Relaxed structures: Pmn21 Cu3PSe4(010) on Pmn21 Cu2ZnSiS4(010)

1 cell of Cu3PSe4(010) on 1 of Cu2ZnSiS4(010), with [001] along [001]; the film is strained by −4.1% and −4.7% in the plane and +4.4% along its normal. The learned potential PET-MAD placed the film on the substrate, for up to three pairs of terminations. DFT then relaxed up to 6 Å on each side of the interface, with the rest of the substrate held and the rest of the film rigid, and the same atoms of each slab alone.

The interface (36 Cu, 8 P, 24 S, 32 Se, 6 Si and 6 Zn atoms), relaxed in r2SCAN+rVV10:
112
Lattice="6.0986 0 0 0 7.283 0 0 0 60.48" pbc="T T F"
S 0.712 1.728 7.747
S 0.714 5.562 7.746
Cu 2.787 1.819 8.437
Cu 2.786 5.462 8.44
Si 0.075 0.003 8.831
S 4.014 0 8.766
Zn 0.134 3.647 8.969
S 3.852 3.641 9.108
S 0.755 0.004 10.881
Zn 3.095 0.002 10.927
Si 3.098 3.643 11.109
S 0.959 3.643 11.151
Cu 6.093 1.79 12.065
S 3.828 1.901 12.128
S 3.828 5.387 12.127
Cu 6.092 5.499 12.063
S 0.771 1.729 14.226
S 0.771 5.554 14.226
Cu 3.031 1.84 14.269
Cu 3.031 5.443 14.269
S 4.003 0 15.209
Si 0.045 0 15.272
Zn 0.037 3.642 15.391
S 3.802 3.642 15.44
S 0.752 0 17.286
Zn 3.087 0 17.335
S 0.954 3.642 17.517
Si 3.094 3.642 17.453
Cu 6.08 1.802 18.456
S 3.82 1.912 18.5
S 3.82 5.37 18.5
Cu 6.08 5.481 18.456
S 0.779 1.729 20.598
S 0.779 5.551 20.598
Cu 3.039 1.83 20.656
Cu 3.039 5.449 20.657
Si 0.055 7.281 21.647
S 4.009 7.281 21.607
Zn 0.047 3.64 21.76
S 3.813 3.64 21.817
S 0.775 7.281 23.655
Zn 3.109 7.282 23.744
Si 3.107 3.64 23.834
S 0.962 3.64 23.884
Cu 6.077 1.796 24.773
Cu 6.077 5.484 24.773
S 3.833 1.919 24.899
S 3.832 5.361 24.899
Se 0.784 1.821 27.03
Se 0.784 5.458 27.03
Cu 3.125 1.877 27.052
Cu 3.126 5.399 27.053
P 0.097 7.28 28.156
Se 3.968 7.28 28.193
Cu 0.146 3.639 28.397
Se 3.901 3.638 28.485
Se 0.904 0 30.245
Cu 3.252 0.002 30.43
Se 0.903 3.641 30.615
P 3.135 3.641 30.596
Cu 0.043 1.702 31.632
Cu 0.047 5.58 31.635
Se 3.821 1.842 31.779
Se 3.824 5.442 31.774
Se 0.774 1.781 33.893
Se 0.779 5.502 33.896
Cu 3.101 5.375 34.041
Cu 3.094 1.907 34.05
P 0.096 0.001 35.08
Se 3.974 7.281 35.102
Cu 0.197 3.642 35.246
Se 3.947 3.642 35.413
Se 0.899 0.001 37.18
Cu 3.246 0 37.348
Se 0.928 3.641 37.49
P 3.15 3.64 37.516
Cu 0.046 1.734 38.546
Cu 0.054 5.549 38.55
Se 3.825 1.858 38.702
Se 3.83 5.424 38.697
Se 0.774 1.781 40.824
Se 0.779 5.502 40.827
Cu 3.094 1.907 40.981
Cu 3.101 5.375 40.972
P 0.096 0.001 42.011
Se 3.974 7.281 42.033
Cu 0.197 3.642 42.177
Se 3.947 3.642 42.344
Se 0.899 0.001 44.111
Cu 3.246 0 44.279
Se 0.928 3.641 44.421
P 3.15 3.64 44.447
Cu 0.046 1.734 45.477
Cu 0.054 5.549 45.481
Se 3.825 1.858 45.633
Se 3.83 5.424 45.628
Se 0.774 1.781 47.755
Se 0.779 5.502 47.758
Cu 3.107 1.945 47.923
Cu 3.115 5.335 47.915
P 0.106 0.001 48.861
Se 3.981 7.281 48.943
Cu 0.178 3.641 49.236
Se 3.901 3.643 49.375
Se 1.103 0.003 50.862
Cu 3.657 0.005 51.298
P 3.046 3.645 51.498
Se 0.803 3.643 51.557
Cu 5.74 1.571 51.719
Cu 5.739 5.715 51.708
Se 3.706 1.899 52.743
Se 3.709 5.392 52.741

The strained slab of Pmn21 Cu3PSe4(010) alone (24 Cu, 8 P and 32 Se atoms), relaxed in r2SCAN+rVV10:
64
Lattice="6.0986 0 0 0 7.283 0 0 0 40.32" pbc="T T F"
Se 0.679 1.77 7.206
Se 0.678 5.505 7.205
Cu 2.73 2.066 8.229
Cu 2.729 5.207 8.225
Se 3.889 7.278 8.303
P 0.033 7.279 8.419
Cu 0.62 3.638 8.637
Se 4.181 3.637 9.117
Se 0.826 7.282 10.549
Cu 3.181 0 10.583
Se 0.934 3.64 11
P 3.181 3.639 11.119
Cu 0.034 1.703 12.004
Cu 0.039 5.578 12.006
Se 3.799 1.756 12.169
Se 3.803 5.525 12.164
Se 0.764 1.78 14.279
Se 0.769 5.501 14.281
Cu 3.084 1.906 14.436
Cu 3.091 5.374 14.427
P 0.086 0 15.465
Se 3.964 7.28 15.488
Cu 0.187 3.64 15.632
Se 3.937 3.641 15.798
Se 0.889 0 17.566
Cu 3.236 7.282 17.733
Se 0.918 3.64 17.875
P 3.14 3.639 17.901
Cu 0.036 1.733 18.931
Cu 0.044 5.548 18.935
Se 3.814 1.857 19.087
Se 3.82 5.423 19.083
Se 0.764 1.78 21.21
Se 0.769 5.501 21.213
Cu 3.084 1.906 21.367
Cu 3.091 5.374 21.358
P 0.086 0 22.396
Se 3.964 7.28 22.419
Cu 0.187 3.64 22.563
Se 3.937 3.641 22.729
Se 0.889 0 24.497
Cu 3.236 7.282 24.664
Se 0.918 3.64 24.807
P 3.14 3.639 24.832
Cu 0.036 1.733 25.862
Cu 0.044 5.548 25.866
Se 3.814 1.857 26.018
Se 3.82 5.423 26.014
Se 0.764 1.78 28.141
Se 0.769 5.501 28.144
Cu 3.096 1.944 28.309
Cu 3.105 5.334 28.3
P 0.096 0 29.247
Se 3.971 7.28 29.328
Cu 0.168 3.64 29.622
Se 3.891 3.642 29.761
Se 1.093 0.002 31.247
Cu 3.647 0.004 31.684
Se 0.793 3.642 31.942
P 3.036 3.644 31.884
Cu 5.73 1.57 32.104
Cu 5.729 5.714 32.094
Se 3.696 1.898 33.128
Se 3.699 5.391 33.127
